Relaxed surfaces of SBi2F4 (R-3m)

Miller indices refer to the conventional cell with roughly a = 4.0 Å, c = 21.4 Å. A slab's termination, or an adsorbate's site, needn't be the most stable one. Unless it was free, the lattice is the bulk crystal's, which may come from another functional.

A (10-17) slab (10 Bi, 20 F and 5 S atoms), relaxed in r2SCAN+rVV10 with the first 9 atoms held:
35
Lattice="4.0808 0 0 -2.0404 10.9569 0 0 0 25.0427" pbc="T T F"
Bi 2.04 9.152 10.831
Bi 2.04 5.1 11.884
S 0 2.978 12.521
F 0 6.142 12.483
F 0 9.269 12.487
F 2.04 7.643 12.556
F 2.04 10.771 12.56
Bi 2.04 0.855 13.158
Bi 0 7.76 14.211
F 0 1.069 7.541
F 2.04 5.908 7.574
Bi 0 10.741 7.605
F 0 4.254 7.787
S 2.04 8.961 7.922
F 2.04 2.396 8.055
Bi 0 6.396 8.485
Bi 0 2.653 9.212
S 2.04 0.252 10.114
F 2.04 6.569 10.089
F 2.04 3.638 10.163
F 0 5.066 10.203
F 0 8.08 10.2
F 0 0.889 14.839
F 2.04 8.832 14.843
F 2.04 2.318 14.88
S 2.04 5.703 14.929
F 0 10.344 14.953
Bi 0 3.303 15.83
Bi 2.04 10.516 16.558
F 2.04 3.56 16.988
S 0 7.952 17.12
F 0 1.702 17.256
Bi 2.04 6.172 17.438
F 2.04 0.048 17.469
F 0 4.887 17.502

A (10-11) slab (8 Bi, 16 F and 4 S atoms), relaxed in r2SCAN+rVV10 with the first 12 atoms held:
28
Lattice="4.0808 0 0 -2.0404 7.3105 0 0 0 28.8934" pbc="T T F"
Bi 2.04 5.837 11.843
F 2.04 3.576 12.212
S 2.04 0.569 12.703
F 0 4.874 13.194
Bi 0 2.612 13.563
F 2.04 5.985 14.206
F 2.04 3.034 14.688
Bi 0 6.407 15.331
F 0 4.145 15.7
S 0 1.139 16.191
F 2.04 5.443 16.682
Bi 2.04 3.182 17.051
F 2.04 4.876 7.224
Bi 0 4.998 8.42
F 0 2.928 8.505
S 0 0.054 9.478
F 2.04 4.301 9.662
Bi 2.04 1.79 10.205
F 0 5.354 10.698
F 0 2.513 11.262
F 0 6.506 17.632
F 0 3.665 18.196
Bi 2.04 7.229 18.688
F 2.04 4.717 19.231
S 2.04 1.654 19.416
F 0 6.091 20.388
Bi 0 4.021 20.473
F 2.04 4.143 21.669

A (10-14) slab (8 Bi, 16 F and 4 S atoms), relaxed in r2SCAN+rVV10 with the first 10 atoms held:
28
Lattice="4.0808 0 0 0 8.6174 0 0 0 25.9232" pbc="T T F"
Bi 2.04 6.968 11.442
Bi 2.04 2.536 11.522
S 0 4.752 11.482
F 0 7.809 12.3
F 2.04 0.618 12.775
F 0 2.202 13.148
F 2.04 3.628 13.624
Bi 0 0.283 14.401
S 2.04 6.685 14.441
Bi 0 4.469 14.481
F 2.04 0.146 7.431
F 0 6.988 7.416
Bi 0 0.215 8.428
S 2.04 3.047 8.678
Bi 0 4.82 8.785
F 2.04 6.042 9.358
F 0 7.298 9.966
F 2.04 0.171 10.106
F 0 1.711 10.652
F 2.04 1.109 15.272
F 0 2.649 15.817
F 2.04 4.139 15.957
F 0 5.396 16.565
Bi 2.04 6.617 17.138
S 0 8.391 17.245
Bi 2.04 2.605 17.495
F 0 2.674 18.492
F 2.04 4.45 18.507

A (11-23) slab (24 Bi, 48 F and 12 S atoms), relaxed in r2SCAN+rVV10 with the first 30 atoms held:
84
Lattice="7.5899 0 0 2.1941 13.965 0 0 0 26.2404" pbc="T T F"
S 6.493 0.172 11.157
S 7.59 7.155 11.157
F 1.277 2.184 11.732
Bi 1.419 4.547 11.668
F 2.374 9.167 11.732
Bi 2.516 11.529 11.668
F 2.896 6.7 11.986
F 3.993 13.682 11.986
F 3.597 4.205 12.291
F 4.694 11.187 12.291
F 4.119 1.738 12.545
F 5.216 8.72 12.545
Bi 5.074 6.358 12.609
Bi 6.171 13.34 12.609
S 6.493 3.75 13.12
S 7.59 10.732 13.12
Bi 0.322 1.142 13.631
Bi 1.419 8.124 13.631
F 1.277 5.762 13.695
F 2.374 12.744 13.695
F 1.799 3.295 13.949
F 2.896 10.277 13.949
F 2.5 0.8 14.255
F 3.597 7.782 14.255
F 4.119 5.315 14.509
F 5.216 12.298 14.509
Bi 3.977 2.953 14.573
Bi 5.074 9.935 14.573
S 5.396 0.345 15.084
S 6.493 7.327 15.084
F 8.189 5.543 7.158
S 9.662 13.75 7.384
F 2.199 2.12 7.544
F 3.069 9.042 7.6
Bi 2.436 4.366 7.825
F 4.536 5.138 7.803
Bi 3.383 11.459 7.908
F 5.033 13.538 7.989
F 8.001 7.949 8.289
F 5.682 10.669 8.437
F 5.217 1.721 8.579
Bi 6.557 6.11 8.754
Bi 7.402 13.542 8.863
Bi 1.515 0.901 9.246
S 8.755 10.779 9.273
S 7.536 3.697 9.408
F 2.247 5.845 9.374
Bi 2.221 8.294 9.486
F 5.046 7.943 9.594
F 3.023 3.41 9.733
F 3.639 12.551 9.793
F 3.877 10.14 10.079
F 3.603 0.701 10.273
Bi 6.018 9.819 10.429
F 5.141 5.274 10.491
F 6.298 12.133 10.603
Bi 5.224 2.843 10.786
Bi 8.859 11.639 15.454
F 7.784 2.349 15.637
F 8.942 9.209 15.749
Bi 8.065 4.663 15.812
F 2.89 13.781 15.967
F 2.616 4.342 16.161
F 2.854 1.931 16.448
F 3.47 11.072 16.508
F 1.446 6.539 16.647
Bi 4.271 6.188 16.755
S 6.547 10.785 16.832
F 4.246 8.637 16.866
S 5.327 3.703 16.968
Bi 4.978 13.581 16.994
Bi 6.68 0.94 17.377
Bi 7.526 8.372 17.487
F 8.866 12.761 17.661
F 0.811 3.813 17.803
F 6.081 6.533 17.951
F 1.46 0.944 18.251
Bi 3.11 3.023 18.333
F 1.956 9.344 18.438
Bi 4.057 10.116 18.415
F 3.424 5.44 18.64
F 4.294 12.362 18.697
S 4.421 0.732 18.856
F 5.894 8.939 19.083

A (11-26) slab (12 Bi, 24 F and 6 S atoms), relaxed in r2SCAN+rVV10 with the first 18 atoms held:
42
Lattice="7.0681 0 0 2.356 8.289 0 0 0 25.1884" pbc="T T F"
F 4.712 2.432 10.666
Bi 7.068 2.637 10.782
Bi 8.246 6.909 10.854
F 3.534 7.114 10.97
F 5.89 7.927 11.43
S 2.356 4.271 11.706
F 5.89 0.615 11.983
F 1.178 1.428 12.442
Bi 3.534 1.632 12.558
Bi 4.712 5.905 12.63
F 7.068 6.11 12.746
F 2.356 6.922 13.206
S 5.89 3.266 13.482
F 4.712 7.899 13.759
F 4.712 0.423 14.218
Bi 7.068 0.628 14.334
Bi 8.246 4.9 14.406
F 3.534 5.105 14.522
F 0.88 0.65 6.887
F 4.744 3.968 7.348
F 5.797 6.988 7.364
Bi 6.819 5.074 7.544
F 3.233 1.631 7.895
S 2.126 6.058 8.3
Bi 4.185 8.287 8.534
F 7.975 3.224 8.584
Bi 3.292 3.604 8.991
F 6.839 0.703 9.533
S 5.957 5.148 9.948
F 2.178 1.697 10.193
F 6.068 5.84 14.995
S 2.289 2.389 15.241
F 8.476 6.834 15.655
Bi 4.954 3.934 16.197
F 7.339 4.313 16.604
Bi 6.418 7.54 16.654
S 6.121 1.479 16.888
F 5.013 5.907 17.294
Bi 1.427 2.464 17.644
F 2.449 0.549 17.825
F 3.502 3.57 17.84
F 7.367 6.887 18.301

A (1 0 -1 10) slab (24 Bi, 48 F and 12 S atoms), relaxed in r2SCAN+rVV10 with the first 30 atoms held:
84
Lattice="8.1616 0 0 0 13.8141 0 0 0 25.5348" pbc="T T F"
S 0 6.028 10.922
S 4.081 6.028 10.922
F 0 2.915 11.492
F 4.081 2.915 11.492
F 2.04 1.423 11.674
F 6.121 1.423 11.674
Bi 0 11.026 11.782
Bi 4.081 11.026 11.782
Bi 2.04 4.042 11.907
Bi 6.121 4.042 11.907
F 0 13.646 12.015
F 4.081 13.646 12.015
F 2.04 12.154 12.197
F 6.121 12.154 12.197
S 2.04 9.041 12.767
S 6.121 9.041 12.767
F 2.04 5.929 13.338
F 6.121 5.929 13.338
F 0 4.437 13.519
F 4.081 4.437 13.519
Bi 2.04 0.226 13.628
Bi 6.121 0.226 13.628
Bi 0 7.056 13.753
Bi 4.081 7.056 13.753
F 2.04 2.846 13.861
F 6.121 2.846 13.861
F 0 1.353 14.042
F 4.081 1.353 14.042
S 0 12.055 14.613
S 4.081 12.055 14.613
S 0 0.082 7.305
F 4.081 12.714 7.349
F 0 10.846 7.647
F 2.357 9.627 7.734
F 5.804 9.627 7.734
Bi 1.882 12.021 8.099
Bi 6.279 12.021 8.099
F 2.004 6.24 8.248
F 6.157 6.24 8.248
F 0 7.938 8.314
F 4.081 7.571 8.353
Bi 4.081 5.28 8.521
Bi 0 4.942 8.596
S 2.002 3.21 9.127
S 6.159 3.21 9.127
Bi 1.996 8.4 9.411
Bi 6.166 8.4 9.411
F 2.138 0.015 9.52
F 6.024 0.015 9.52
F 0 12.358 9.797
Bi 0 1.044 9.902
F 4.081 12.248 9.915
F 1.905 10.728 10.053
F 6.256 10.728 10.053
Bi 4.081 1.017 10.238
F 4.081 9.383 10.184
F 0 9.192 10.412
F 0 8.89 15.123
Bi 4.081 3.252 15.297
F 4.081 8.7 15.351
F 1.905 7.355 15.482
F 6.256 7.355 15.482
Bi 0 3.225 15.633
F 4.081 5.834 15.62
F 0 5.725 15.737
F 2.138 4.254 16.014
F 6.024 4.254 16.014
Bi 1.996 9.683 16.123
Bi 6.166 9.683 16.123
S 2.002 1.059 16.408
S 6.159 1.059 16.408
Bi 0 13.14 16.939
Bi 4.081 12.803 17.013
F 0 10.145 17.221
F 4.081 10.511 17.182
F 2.004 11.842 17.286
F 6.157 11.842 17.286
Bi 1.882 6.061 17.436
Bi 6.279 6.061 17.436
F 2.357 8.456 17.801
F 5.804 8.456 17.801
F 0 7.236 17.888
S 0 4.187 18.23
F 4.081 5.368 18.186
